Relaxed structures from a DFT study of interstitial H in amorphous Ga2O3

They can include metastable forms and reference structures, such as a clean host or a free molecule. Learned potentials proposed many of the starting structures, and made any amorphous part.

A periodic cell (Ga72HO108, charge -1), relaxed in r2SCAN:
181
Lattice="12.9476 0 0 0 12.9476 0 0 0 12.9476" pbc="T T T"
Ga 2.109 1.08 0.05
O 10.467 0.457 0.348
O 12.171 6.005 0.274
O 2.609 7.03 0.305
Ga 2.052 8.776 0.304
Ga 9.2 4.87 0.445
Ga 12.268 10.192 0.438
O 5.978 11.526 0.415
Ga 6.427 5.948 0.51
O 4.257 9.569 0.518
O 0.375 0.874 0.731
Ga 6.237 9.648 0.868
Ga 6.947 2.611 1.028
O 0.203 3.605 0.957
O 10.421 3.625 1.036
O 7.508 4.518 0.998
O 8.199 9.66 0.983
O 3.6 3.866 1.061
Ga 3.314 11.073 1.127
O 5.507 1.281 1.24
Ga 3.568 5.716 1.427
O 9.468 6.421 1.446
Ga 10.053 1.88 1.456
O 6.752 7.5 1.501
Ga 11.258 6.929 1.591
O 10.555 8.666 1.619
O 2.627 1.523 1.805
O 1.952 9.953 1.769
Ga 8.574 8.014 1.895
Ga 5.636 12.561 1.925
Ga 4.256 2.46 2.105
Ga 0.207 1.933 2.244
O 8.367 1.903 2.235
O 12.045 10.819 2.184
Ga 0.443 4.822 2.309
O 5.948 3.275 2.589
O 2.133 5.549 2.635
O 5.053 5.975 2.62
O 3.921 12.061 2.573
O 5.972 9.691 2.714
O 11.351 1.555 2.763
O 12.256 6.198 2.973
Ga 5.422 7.87 3.021
O 3.573 8.023 3.058
Ga 10.679 9.843 3.069
O 6.96 12.231 3.158
O 0.876 0.464 3.365
Ga 2.768 0.449 3.468
O 0.357 3.351 3.514
Ga 0.05 11.786 3.463
Ga 7.859 0.824 3.585
Ga 6.128 4.785 3.58
O 8.268 8.457 3.703
Ga 2.436 9.421 3.655
O 9.261 10.889 3.69
O 4.041 1.8 3.847
Ga 7.39 10.331 3.802
Ga 2.625 6.669 4.016
O 1.348 7.99 4.212
O 11.388 8.603 4.203
O 7.673 5.561 4.266
O 1.449 10.874 4.254
Ga 10.754 1.981 4.448
O 10.145 3.678 4.433
Ga 12.718 7.177 4.544
O 9.414 0.704 4.649
O 11.647 11.907 4.717
O 5.76 7.641 4.844
O 6.961 1.71 4.948
Ga 5.249 2.418 5.071
O 5.242 4.228 5.08
Ga 7.635 7.314 5.074
Ga 0.199 3.651 5.286
Ga 9.099 4.826 5.278
O 0.657 5.519 5.343
O 3.528 9.817 5.274
Ga 9.787 11.748 5.311
O 2.731 0.097 5.392
O 3.267 5.978 5.529
O 6.565 10.201 5.465
O 9.55 6.713 5.694
Ga 10.54 8.317 5.829
O 12.034 1.617 5.85
Ga 2.399 11.243 5.889
Ga 5.034 8.992 6.117
O 1.767 3.179 6.169
O 9.926 9.968 6.247
O 8.077 12.31 6.154
Ga 8.2 1.181 6.32
O 12.12 7.469 6.316
Ga 12.216 12.704 6.306
Ga 2.592 1.564 6.548
Ga 4.88 5.672 6.473
O 11.932 4.1 6.635
O 4.41 1.935 6.656
Ga 2.101 5.05 6.683
O 7.533 7.585 6.912
O 0.713 11.771 6.852
O 8.546 4.709 7.048
H 6.303 5.524 6.995
Ga 6.799 11.308 7.002
O 9.567 2.148 7.067
O 10.604 12.303 7.129
Ga 12.26 5.871 7.219
O 4.536 7.528 7.316
Ga 11.29 2.622 7.478
O 7.17 2.003 7.659
O 3.641 4.762 7.692
Ga 9.034 6.459 7.744
O 3.03 11.096 7.72
O 5.608 9.949 7.751
Ga 9.95 10.757 7.948
Ga 5.507 1.441 8.04
O 5.642 12.546 7.977
O 0.947 5.695 8.064
O 1.86 0.977 8.167
Ga 7.586 8.912 8.174
Ga 8.515 3.269 8.268
O 10.844 6.032 8.33
O 8.108 10.681 8.306
O 9.447 8.313 8.366
Ga 1.653 12.083 8.459
Ga 4.55 11.244 8.796
O 12.158 1.729 8.862
Ga 5.047 7.211 9.02
O 10.242 3.492 9.13
Ga 3.836 4.027 9.328
O 4.551 2.274 9.407
O 1.805 3.471 9.44
O 10.966 10.241 9.418
O 5.417 5.443 9.528
O 8.643 5.949 9.537
O 6.658 8.019 9.482
Ga 0.953 1.86 9.589
O 7.438 3.456 9.83
Ga 0.936 5.057 9.828
O 0.698 11.328 9.807
Ga 10.339 8.544 9.949
O 3.244 12.389 10.007
Ga 10.702 1.944 10.14
Ga 10.526 5.313 10.051
Ga 7.104 5.201 10.227
O 8.944 1.282 10.335
O 5.242 10.774 10.512
O 4.092 7.776 10.553
Ga 4.145 0.922 10.684
O 12.317 4.79 10.713
O 11.373 7.299 10.683
Ga 11.92 11.262 10.667
O 11.124 12.914 10.837
O 5.994 0.566 10.885
O 1.405 6.535 10.895
O 3.363 4.669 11.022
Ga 7.201 2.109 11.081
O 1.02 0.885 11.165
Ga 7.355 7.92 11.157
O 8.933 8.802 11.163
Ga 1.85 11.524 11.314
Ga 4.415 9.387 11.521
Ga 3.23 6.469 11.557
Ga 6.392 11.84 11.57
O 11.62 2.392 11.684
O 2.508 9.755 11.652
O 8.255 11.682 11.728
O 10.021 4.806 11.776
O 7.301 6.214 11.812
Ga 12.786 7.037 11.804
Ga 9.255 0.327 11.908
O 3.411 1.97 11.974
O 6.235 8.99 12.081
Ga 12.225 0.687 12.241
O 6.027 3.215 12.174
O 10.871 10.362 12.184
Ga 4.27 3.662 12.305
O 0.139 11.453 12.26
Ga 9.091 10.155 12.415
Ga 11.767 4.069 12.556
O 8.032 1.665 12.677
O 4.735 5.814 12.83
O 2.816 12.277 12.773
O 0.188 8.578 12.946

A periodic cell (Ga72HO108, charge -1), relaxed in HSE06:
181
Lattice="12.9476 0 0 0 12.9476 0 0 0 12.9476" pbc="T T T"
O 0.194 8.581 -0.001
Ga 2.111 1.077 0.051
O 10.469 0.479 0.342
O 12.159 6.02 0.27
O 2.638 7.04 0.305
Ga 2.053 8.774 0.307
Ga 9.207 4.871 0.442
Ga 12.275 10.195 0.433
O 5.993 11.536 0.411
Ga 6.442 5.946 0.48
O 4.268 9.596 0.512
O 0.374 0.905 0.717
Ga 6.241 9.665 0.86
Ga 6.947 2.613 1.027
O 0.185 3.621 0.974
O 10.415 3.621 1.023
O 7.513 4.514 0.961
O 8.197 9.633 0.964
O 3.594 3.86 1.063
Ga 3.307 11.075 1.128
O 5.522 1.283 1.264
Ga 3.575 5.706 1.432
Ga 10.048 1.886 1.459
O 9.464 6.413 1.453
O 6.747 7.466 1.516
Ga 11.251 6.919 1.601
O 10.542 8.649 1.636
O 2.642 1.516 1.8
O 1.963 9.946 1.771
Ga 8.563 8.002 1.902
Ga 5.641 12.556 1.926
Ga 4.264 2.458 2.105
Ga 0.191 1.935 2.244
O 8.363 1.894 2.234
O 12.046 10.804 2.184
Ga 0.449 4.82 2.33
O 5.945 3.302 2.573
O 2.132 5.562 2.632
O 3.923 12.065 2.563
O 5.007 5.984 2.671
O 5.993 9.683 2.701
O 11.341 1.571 2.768
O 12.263 6.198 2.975
Ga 5.425 7.874 3.022
O 3.58 8.048 3.07
Ga 10.681 9.831 3.069
O 6.967 12.225 3.152
O 0.877 0.449 3.331
Ga 2.768 0.455 3.457
O 0.362 3.345 3.523
Ga 0.048 11.778 3.461
Ga 7.858 0.817 3.585
Ga 6.104 4.79 3.593
O 8.262 8.449 3.705
Ga 2.43 9.421 3.669
O 9.264 10.87 3.701
O 4.047 1.798 3.843
Ga 7.39 10.325 3.808
Ga 2.658 6.674 4.006
O 1.363 7.976 4.221
O 11.397 8.598 4.204
O 7.656 5.562 4.275
O 1.441 10.869 4.259
Ga 10.742 1.978 4.454
O 10.127 3.668 4.454
Ga 12.731 7.175 4.546
O 9.409 0.697 4.648
O 11.646 11.908 4.711
O 5.761 7.666 4.845
O 6.954 1.692 4.947
Ga 5.247 2.405 5.076
O 5.247 4.209 5.094
Ga 7.624 7.313 5.076
Ga 0.203 3.644 5.294
Ga 9.084 4.83 5.276
O 3.52 9.829 5.284
Ga 9.786 11.739 5.314
O 2.709 0.105 5.38
O 0.647 5.509 5.36
O 3.264 5.968 5.527
O 6.561 10.21 5.465
O 9.552 6.708 5.693
Ga 10.546 8.307 5.822
O 12.023 1.608 5.85
Ga 2.393 11.253 5.89
Ga 5.026 9.003 6.121
O 1.767 3.173 6.175
O 9.944 9.958 6.249
O 8.083 12.306 6.164
Ga 8.195 1.175 6.321
O 12.12 7.457 6.309
Ga 12.21 12.698 6.299
Ga 4.867 5.672 6.483
Ga 2.588 1.558 6.551
O 11.938 4.085 6.64
O 4.407 1.906 6.652
Ga 2.098 5.047 6.682
O 7.55 7.581 6.911
O 0.713 11.783 6.853
O 8.543 4.705 7.047
H 6.308 5.556 6.965
Ga 6.802 11.303 7.005
O 9.559 2.138 7.075
O 10.607 12.288 7.122
Ga 12.265 5.861 7.211
O 4.531 7.536 7.319
Ga 11.279 2.616 7.476
O 7.164 2.004 7.653
O 3.635 4.757 7.693
Ga 9.047 6.451 7.737
O 5.599 9.959 7.746
O 3.031 11.119 7.72
Ga 9.957 10.749 7.945
Ga 5.508 1.436 8.038
O 5.653 12.544 7.986
O 0.946 5.689 8.065
O 1.852 0.98 8.171
Ga 7.608 8.899 8.172
Ga 8.508 3.267 8.265
O 10.849 6.022 8.323
O 8.115 10.665 8.291
O 9.459 8.308 8.369
Ga 1.651 12.087 8.461
Ga 4.553 11.248 8.795
O 12.152 1.745 8.866
Ga 5.049 7.222 9.019
O 10.23 3.49 9.126
Ga 3.829 4.022 9.325
O 4.546 2.271 9.398
O 10.966 10.25 9.424
O 1.804 3.478 9.462
O 5.423 5.454 9.505
O 8.65 5.944 9.524
O 6.66 8.031 9.476
Ga 0.947 1.868 9.587
O 7.437 3.457 9.833
Ga 0.93 5.065 9.829
O 0.701 11.332 9.81
Ga 10.346 8.551 9.949
Ga 10.527 5.306 10.043
O 3.249 12.39 10.013
Ga 10.698 1.954 10.141
Ga 7.106 5.209 10.2
O 8.951 1.289 10.346
O 5.242 10.777 10.517
O 4.096 7.775 10.557
Ga 4.146 0.925 10.681
O 12.314 4.799 10.71
O 11.396 7.317 10.666
Ga 11.922 11.271 10.672
O 11.132 12.921 10.844
O 5.992 0.57 10.884
O 1.408 6.523 10.911
O 3.393 4.674 11.018
Ga 7.198 2.114 11.087
Ga 7.355 7.933 11.149
O 1.012 0.898 11.16
O 8.934 8.809 11.155
Ga 1.851 11.513 11.315
Ga 4.417 9.389 11.524
Ga 3.237 6.467 11.56
Ga 6.395 11.848 11.566
O 11.615 2.41 11.677
O 2.514 9.752 11.659
O 8.258 11.686 11.736
O 10.029 4.827 11.776
O 7.292 6.224 11.783
Ga 12.784 7.044 11.805
Ga 9.253 0.334 11.913
O 3.409 1.965 11.972
O 6.228 8.978 12.087
Ga 12.227 0.716 12.23
O 6.015 3.197 12.182
O 10.871 10.364 12.193
Ga 4.266 3.655 12.311
O 0.143 11.444 12.254
Ga 9.093 10.155 12.412
Ga 11.765 4.084 12.557
O 8.027 1.665 12.677
O 4.741 5.797 12.846
O 2.799 12.273 12.775

A periodic cell (Ga72HO108, charge -1), relaxed in r2SCAN:
181
Lattice="12.9476 0 0 0 12.9476 0 0 0 12.9476" pbc="T T T"
Ga 2.128 1.063 0.029
O 12.068 6.067 0.153
O 0.257 8.576 0.154
O 10.479 0.432 0.342
O 2.664 7.029 0.312
Ga 2.129 8.778 0.359
O 5.955 11.557 0.369
Ga 9.13 4.829 0.454
Ga 6.426 5.92 0.533
O 4.277 9.571 0.494
Ga 12.322 10.202 0.467
O 0.388 0.913 0.719
Ga 6.247 9.662 0.849
Ga 7.006 2.525 0.894
O 0.149 3.666 0.908
O 10.366 3.6 1.023
O 8.192 9.646 0.982
O 3.732 3.859 1.058
O 7.423 4.426 1.077
Ga 3.365 11.1 1.132
O 5.576 1.408 1.437
Ga 10.037 1.845 1.433
Ga 3.6 5.709 1.427
O 9.424 6.39 1.409
O 6.753 7.474 1.498
Ga 11.229 6.909 1.554
O 10.51 8.63 1.66
O 2.676 1.508 1.769
O 2.027 9.984 1.806
Ga 8.571 7.998 1.904
Ga 5.665 12.584 1.892
O 8.331 1.927 2.213
Ga 4.221 2.531 2.234
O 12.055 10.794 2.217
Ga 0.189 1.934 2.25
Ga 0.424 4.811 2.314
O 2.142 5.511 2.593
O 3.964 12.122 2.563
O 11.329 1.529 2.743
O 5.076 5.953 2.66
O 5.968 9.687 2.691
O 12.259 6.226 2.925
Ga 5.446 7.867 3.018
O 7.033 12.196 3.043
O 3.586 8.003 3.069
Ga 10.675 9.819 3.088
O 5.802 3.283 3.168
O 0.869 0.444 3.336
Ga 2.748 0.487 3.475
O 0.384 3.343 3.492
Ga 0.042 11.771 3.499
Ga 7.767 0.854 3.564
O 8.268 8.488 3.688
Ga 2.434 9.409 3.669
O 9.286 10.896 3.703
Ga 6.195 4.944 3.77
Ga 7.42 10.332 3.755
O 3.765 2.004 3.964
Ga 2.579 6.661 3.956
O 7.84 5.638 4.226
O 1.318 7.973 4.171
O 11.401 8.649 4.274
O 1.422 10.838 4.296
Ga 10.758 1.924 4.438
O 9.343 0.746 4.615
Ga 12.665 7.196 4.568
O 10.706 3.753 4.668
O 11.634 11.961 4.74
H 8.158 3.103 4.755
O 5.827 7.612 4.827
O 6.687 1.362 4.981
Ga 5.251 2.579 4.968
Ga 7.793 7.32 5.114
Ga 12.789 3.715 5.234
Ga 8.962 4.357 5.198
O 0.452 5.524 5.34
O 3.54 9.789 5.264
Ga 9.784 11.769 5.319
O 2.728 0.075 5.384
O 6.58 10.214 5.421
O 5.574 4.456 5.498
O 3.11 5.855 5.46
O 9.582 6.905 5.816
O 12.007 1.599 5.866
Ga 2.39 11.231 5.897
Ga 10.606 8.429 5.958
Ga 5.1 8.986 6.026
O 1.569 3.163 6.096
O 8.122 12.292 6.207
Ga 8.125 1.18 6.263
O 9.936 10.068 6.317
Ga 2.532 1.624 6.441
O 12.179 7.555 6.399
Ga 12.214 12.712 6.352
Ga 4.646 5.689 6.494
O 4.344 2.073 6.575
Ga 1.925 4.939 6.637
O 12.047 4.084 6.941
O 0.708 11.772 6.869
O 9.516 2.15 7.013
O 8.566 4.713 7.01
O 7.419 7.49 6.963
Ga 6.78 11.298 6.97
O 10.593 12.407 7.171
Ga 12.232 5.934 7.281
O 4.647 7.379 7.267
Ga 11.251 2.562 7.473
O 7.106 2.003 7.605
O 3.526 4.716 7.67
Ga 9.059 6.448 7.689
O 5.566 9.89 7.69
O 2.997 11.055 7.714
Ga 5.421 1.429 7.897
O 5.581 12.524 7.894
Ga 9.871 10.911 7.994
O 1.87 1.005 8.134
O 0.964 5.77 8.066
Ga 8.451 3.255 8.199
Ga 7.607 8.875 8.164
O 8.032 10.671 8.316
O 10.838 6.089 8.434
O 9.431 8.302 8.373
Ga 1.663 12.105 8.462
Ga 4.534 11.196 8.745
O 12.125 1.657 8.859
Ga 5.122 7.182 9.029
O 10.165 3.389 9.124
O 4.501 2.206 9.34
Ga 3.678 3.901 9.275
O 5.52 5.401 9.288
O 1.738 3.493 9.482
O 8.618 5.883 9.497
O 6.674 8.061 9.521
O 10.831 10.349 9.458
Ga 0.92 1.846 9.552
O 7.444 3.389 9.813
Ga 0.839 5.1 9.798
O 0.697 11.331 9.806
Ga 10.412 8.545 9.896
Ga 10.394 5.099 9.974
O 3.225 12.345 9.981
Ga 10.682 1.847 10.126
Ga 7.091 5.137 10.194
O 8.936 1.15 10.296
O 4.122 7.713 10.532
O 11.915 7.876 10.499
O 5.234 10.725 10.461
Ga 4.151 0.866 10.632
O 12.203 4.836 10.652
Ga 11.934 11.22 10.686
O 5.997 0.495 10.832
O 11.143 12.892 10.864
Ga 7.245 1.986 10.995
O 3.536 4.625 10.973
O 1.442 6.411 10.981
O 1.013 0.928 11.161
Ga 7.41 7.866 11.173
O 9.057 8.626 11.239
Ga 1.87 11.448 11.303
Ga 4.438 9.338 11.493
Ga 6.415 11.768 11.508
Ga 3.26 6.408 11.559
O 2.529 9.692 11.639
O 11.571 2.408 11.66
O 8.272 11.573 11.689
O 9.938 4.798 11.766
O 7.27 6.142 11.803
Ga 12.856 7.15 11.818
Ga 9.301 0.201 11.881
O 3.463 1.919 11.952
O 6.09 3.121 12.145
O 6.279 8.984 12.063
Ga 12.242 0.731 12.229
Ga 4.334 3.583 12.284
O 10.893 10.397 12.255
O 0.182 11.428 12.261
Ga 9.132 10.063 12.418
Ga 11.722 4.112 12.516
O 8.034 1.517 12.624
O 2.827 12.254 12.748
O 4.751 5.811 12.831

A periodic cell (Ga72HO108, charge -1), relaxed in HSE06:
181
Lattice="12.9476 0 0 0 12.9476 0 0 0 12.9476" pbc="T T T"
Ga 2.131 1.062 0.034
O 0.266 8.578 0.144
O 12.059 6.081 0.156
O 10.48 0.456 0.336
O 2.703 7.039 0.306
Ga 2.132 8.775 0.356
O 5.974 11.572 0.368
Ga 9.136 4.829 0.453
Ga 6.438 5.917 0.502
O 4.289 9.6 0.488
Ga 12.327 10.2 0.463
O 0.389 0.948 0.708
Ga 6.251 9.684 0.841
Ga 7.008 2.52 0.885
O 0.134 3.685 0.916
O 10.362 3.597 1.012
O 7.425 4.42 1.042
O 8.192 9.626 0.964
O 3.728 3.85 1.063
Ga 3.356 11.102 1.132
Ga 10.033 1.85 1.438
Ga 3.608 5.7 1.43
O 9.421 6.383 1.418
O 5.591 1.412 1.462
O 6.751 7.444 1.505
Ga 11.221 6.9 1.565
O 10.502 8.616 1.672
O 2.692 1.499 1.767
O 2.04 9.969 1.808
Ga 8.561 7.989 1.905
Ga 5.668 12.584 1.896
O 8.328 1.918 2.208
Ga 4.227 2.529 2.239
O 12.057 10.78 2.215
Ga 0.174 1.932 2.256
Ga 0.43 4.812 2.323
O 2.143 5.525 2.59
O 3.966 12.123 2.554
O 11.32 1.542 2.75
O 5.046 5.96 2.694
O 5.989 9.679 2.68
O 12.265 6.225 2.927
Ga 5.452 7.868 3.017
O 7.032 12.197 3.048
O 3.595 8.015 3.087
Ga 10.676 9.808 3.088
O 5.785 3.299 3.187
O 0.87 0.426 3.305
Ga 2.746 0.487 3.467
O 0.381 3.339 3.494
Ga 0.041 11.759 3.498
Ga 7.767 0.854 3.567
O 8.267 8.482 3.686
Ga 2.432 9.403 3.679
O 9.287 10.88 3.712
Ga 6.168 4.956 3.798
Ga 7.42 10.327 3.76
O 3.771 1.991 3.963
Ga 2.608 6.658 3.96
O 7.822 5.632 4.246
O 1.334 7.957 4.181
O 11.413 8.646 4.272
O 1.418 10.83 4.297
Ga 10.749 1.921 4.447
O 9.339 0.741 4.615
Ga 12.678 7.194 4.566
H 8.16 3.091 4.747
O 10.699 3.745 4.68
O 11.633 11.96 4.734
O 5.838 7.632 4.825
O 6.694 1.373 4.981
Ga 5.248 2.577 4.97
Ga 7.793 7.319 5.115
Ga 12.79 3.707 5.236
Ga 8.955 4.353 5.2
O 3.535 9.796 5.271
Ga 9.783 11.763 5.321
O 2.705 0.076 5.376
O 0.446 5.514 5.35
O 6.577 10.221 5.419
O 5.556 4.456 5.519
O 3.108 5.851 5.474
O 9.582 6.911 5.814
O 11.999 1.59 5.866
Ga 10.617 8.423 5.95
Ga 2.385 11.233 5.897
Ga 5.098 8.993 6.024
O 1.569 3.155 6.095
O 8.122 12.291 6.208
Ga 8.121 1.176 6.267
O 9.959 10.062 6.317
Ga 12.209 12.703 6.345
Ga 2.528 1.616 6.442
O 12.182 7.543 6.39
Ga 4.631 5.676 6.531
O 4.34 2.053 6.571
Ga 1.918 4.932 6.635
O 12.053 4.07 6.938
O 0.705 11.776 6.869
O 9.51 2.145 7.018
O 8.57 4.708 7.008
O 7.436 7.494 6.964
Ga 6.782 11.293 6.97
O 10.594 12.395 7.162
Ga 12.236 5.924 7.27
O 4.651 7.381 7.264
Ga 11.244 2.559 7.467
O 7.104 1.998 7.61
O 3.507 4.701 7.687
Ga 9.074 6.443 7.68
O 5.554 9.903 7.682
O 2.997 11.072 7.713
Ga 5.42 1.425 7.895
O 5.589 12.523 7.899
Ga 9.884 10.901 7.989
O 1.853 1.003 8.136
O 0.958 5.756 8.069
Ga 8.447 3.255 8.198
Ga 7.643 8.865 8.163
O 8.045 10.66 8.297
O 10.844 6.072 8.419
O 9.456 8.301 8.375
Ga 1.658 12.103 8.462
Ga 4.538 11.199 8.741
O 12.107 1.663 8.86
Ga 5.134 7.209 9.024
O 10.156 3.393 9.122
O 4.481 2.19 9.33
Ga 3.62 3.858 9.278
O 5.548 5.441 9.253
O 1.71 3.487 9.506
O 8.634 5.889 9.487
O 6.681 8.093 9.518
O 10.839 10.359 9.463
Ga 0.899 1.837 9.552
O 7.441 3.399 9.814
Ga 0.829 5.11 9.803
O 0.698 11.337 9.809
Ga 10.42 8.559 9.903
Ga 10.396 5.101 9.97
O 3.225 12.344 9.989
Ga 10.674 1.862 10.126
Ga 7.098 5.157 10.161
O 8.939 1.161 10.304
O 4.131 7.719 10.534
O 11.907 7.858 10.501
O 5.235 10.733 10.465
Ga 4.149 0.863 10.635
O 12.199 4.848 10.656
Ga 11.937 11.235 10.693
O 5.995 0.501 10.831
O 11.144 12.9 10.874
Ga 7.241 1.995 10.995
O 3.561 4.625 10.956
O 1.445 6.403 10.994
O 0.999 0.931 11.157
Ga 7.41 7.883 11.167
O 9.054 8.644 11.228
Ga 1.87 11.444 11.304
Ga 4.441 9.346 11.495
Ga 6.418 11.779 11.506
O 11.568 2.426 11.649
Ga 3.272 6.406 11.552
O 2.537 9.695 11.647
O 8.275 11.582 11.695
O 9.942 4.813 11.767
O 7.262 6.157 11.775
Ga 12.854 7.151 11.82
Ga 9.301 0.212 11.883
O 3.453 1.92 11.945
O 6.274 8.979 12.069
Ga 12.24 0.761 12.222
O 6.076 3.097 12.151
Ga 4.33 3.583 12.287
O 10.895 10.395 12.259
O 0.185 11.417 12.258
Ga 9.134 10.069 12.415
Ga 11.719 4.125 12.518
O 8.032 1.52 12.617
O 4.756 5.778 12.834
O 2.812 12.253 12.752
